Relaxed point defects in La2CoTiO6 (P21/c)

Each is one defect in a periodic cell, named by the atoms that it adds and removes. Nearby atoms may have rearranged, and its site needn't be the most stable one. Unless it was free, the lattice is the bulk crystal's, which may come from another functional.

One interstitial O atom (Co8La16O49Ti8), relaxed in r2SCAN+U with the lattice free:
81
Lattice="11.1391 -0.0313 0.0047 5.5401 5.6565 -7.9168 11.1658 -0.0418 15.8354" pbc="T T T"
Co 16.657 5.623 -7.904
La 8.291 5.418 -5.914
La 13.837 5.395 -5.936
O 12.205 4.047 -4.301
O 6.623 4.073 -4.286
Co 13.816 2.858 -3.974
Co 8.3 2.808 -3.945
O 9.537 4.502 -3.648
O 15.092 4.533 -3.577
O 11.554 5.503 -2.055
La 11.097 3.026 -1.982
O 13.493 2.575 -1.917
O 7.877 2.706 -1.907
La 5.526 3.239 -1.878
O 9.451 4.393 -0.364
O 15.007 4.412 -0.371
O 9.925 1.687 -0.316
O 4.402 1.714 -0.225
Ti 13.942 2.745 -0.019
Ti 8.345 2.82 -0.005
Co 11.139 5.6 -0.015
O 7.253 1.205 0.346
O 12.358 3.898 0.271
O 17.894 3.93 0.3
O 12.824 1.17 0.353
La 11.163 2.576 1.933
O 8.772 2.947 1.896
O 14.363 2.921 1.905
La 13.841 5.352 1.947
O 5.134 0.094 2.047
O 10.676 0.103 2.046
La 16.744 2.535 1.97
La 19.492 5.398 2.026
O 21.9 5.553 2.017
O 7.131 1.124 3.638
O 12.694 1.116 3.612
O 12.266 3.973 3.584
O 17.817 4.052 3.608
Ti 11.125 -0.012 3.932
Co 19.485 2.785 3.95
Ti 16.677 5.614 3.926
Ti 5.562 -0.016 3.951
Co 13.933 2.772 3.955
Ti 22.328 5.466 3.957
O 15.6 1.54 4.302
O 10.009 1.58 4.279
O 15.124 4.46 4.268
O 20.688 4.467 4.256
O 11.605 -0.024 5.882
La 8.381 0.25 5.927
La 11.178 2.913 5.944
La 16.615 3.024 5.946
O 22.937 5.142 5.9
O 17.072 5.502 5.863
La 14.004 0.185 5.951
O 13.551 2.597 6.029
O 19.035 2.707 6.009
O 15.53 1.627 7.645
O 9.919 1.67 7.625
O 15.044 4.373 7.556
O 20.633 4.362 7.601
Co 11.148 -0.002 7.946
Ti 19.515 2.787 7.913
Co 22.324 5.572 7.884
Ti 13.94 2.777 7.964
O 18.399 1.181 8.246
O 17.947 3.951 8.207
O 12.828 1.196 8.319
O 23.527 3.868 8.32
La 16.844 2.502 9.831
O 19.882 2.904 9.839
O 14.44 2.953 9.823
La 22.285 2.528 9.91
O 10.652 0.083 9.959
O 12.654 1.131 11.508
O 18.24 1.067 11.533
O 15.423 1.645 11.759
O 21.153 1.536 12.221
O 15.91 1.15 13.027
La 13.893 0.044 13.933
La 19.609 0.179 13.855
